Relaxed surfaces of LiZr2N3 (C2/c)

Miller indices refer to the conventional cell with roughly a = 5.6 Å, b = 9.6 Å, c = 5.6 Å, beta = 109.5°. A slab's termination, or an adsorbate's site, needn't be the most stable one. Unless it was free, the lattice is the bulk crystal's, which may come from another functional.

A (10-1) slab (10 Li, 30 N and 20 Zr atoms), relaxed in r2SCAN:
60
Lattice="6.3564 0 0 0 9.4713 0 0 0 24.6651" pbc="T T F"
N 0.503 0.956 7.381
N 3.681 3.78 7.381
Zr 2.44 5.54 7.675
Zr 5.618 8.667 7.675
Zr 2.251 2.251 7.776
Zr 5.429 2.485 7.776
Li 5.617 5.627 7.789
N 3.973 7.039 7.802
N 0.795 7.168 7.802
Li 2.439 8.58 7.789
N 3.911 0.843 7.857
N 0.733 3.893 7.857
N 2.354 5.561 9.75
N 5.532 8.646 9.75
Zr 3.985 7.005 9.927
Zr 0.807 7.202 9.927
Li 0.717 0.826 10.033
Zr 3.928 0.78 9.987
N 2.322 2.341 9.965
N 5.501 2.395 9.965
Li 3.895 3.91 10.033
Zr 0.75 3.956 9.987
N 5.651 5.624 10.167
N 2.473 8.583 10.167
N 3.931 0.879 12.163
N 0.753 3.857 12.163
Zr 5.576 2.299 12.333
Zr 2.398 2.437 12.333
Li 2.398 5.535 12.333
Zr 5.576 5.622 12.333
N 0.809 7.103 12.333
N 3.987 7.103 12.333
Zr 2.398 8.585 12.333
Li 5.576 8.672 12.333
N 0.864 0.879 12.502
N 4.042 3.857 12.502
N 5.5 5.624 14.499
N 2.322 8.583 14.499
Li 4.078 0.826 14.632
Li 0.9 3.91 14.632
Zr 0.867 0.78 14.678
N 2.473 2.341 14.7
N 5.651 2.395 14.7
Zr 4.045 3.956 14.678
Zr 0.81 7.005 14.738
Zr 3.988 7.202 14.738
N 2.441 5.561 14.915
N 5.62 8.646 14.915
N 0.884 0.843 16.808
N 4.062 3.893 16.808
Zr 2.544 2.251 16.89
Zr 5.722 2.485 16.89
Li 5.534 5.627 16.876
N 0.822 7.039 16.863
N 4.001 7.168 16.863
Li 2.356 8.58 16.876
Zr 2.355 5.54 16.99
Zr 5.533 8.667 16.99
N 4.293 0.956 17.284
N 1.114 3.78 17.284

A (131) slab (10 Li, 30 N and 20 Zr atoms), relaxed in r2SCAN:
60
Lattice="7.094 0 0 2.991 8.8354 0 0 0 24.1727" pbc="T T F"
N 3.298 2.78 7.537
N 6.115 4.129 7.484
Zr 6.86 6.392 7.592
Li 2.486 0.426 7.682
N 7.379 1.374 7.719
Zr 5.222 1.789 7.682
Zr 8.215 3.332 7.721
Zr 4.061 4.785 7.707
N 8.911 5.431 7.728
N 4.809 6.819 7.691
Li 2.636 7.761 7.71
N 7.553 8.556 7.691
N 6.912 6.437 9.667
Zr 0.398 1.093 9.771
N 5.345 1.694 9.783
Li 3.245 2.61 9.84
N 8.192 3.356 9.823
Li 6.11 4.031 9.817
N 3.958 4.966 9.822
Zr 4.703 7.05 9.819
Zr 7.592 8.502 9.849
Zr 8.909 5.6 9.869
N 9.69 7.752 9.878
N 2.395 0.241 9.978
N 7.521 1.275 12.007
Zr 1.156 3.31 12.032
Zr 4.065 4.804 12.024
Li 2.65 7.745 12.028
Zr 2.401 0.372 12.149
Zr 5.31 1.867 12.141
N 3.233 2.588 12.086
N 1.922 5.334 12.052
Li 6.808 6.267 12.144
N 4.729 7.006 12.086
N 7.535 8.678 12.12
N 6.039 3.901 12.166
N 4.071 4.936 14.195
N 5.368 1.82 14.35
Li 3.221 2.567 14.332
Zr 1.865 5.511 14.324
N 6.862 6.26 14.294
Zr 7.643 8.412 14.303
N 2.508 0.211 14.35
Li 7.45 1.145 14.355
N 8.215 3.483 14.389
Zr 6.068 4.084 14.402
Zr 4.755 6.963 14.353
N 9.639 7.575 14.506
N 7.64 8.581 16.445
Zr 2.406 0.392 16.465
Zr 5.345 1.845 16.452
Zr 1.244 3.387 16.49
N 6.181 3.803 16.454
Li 3.981 4.751 16.49
N 1.905 5.457 16.482
Li 6.821 6.251 16.462
N 4.648 7.193 16.482
N 3.168 2.396 16.635
Zr 2.597 7.62 16.58
N 7.445 1.047 16.689
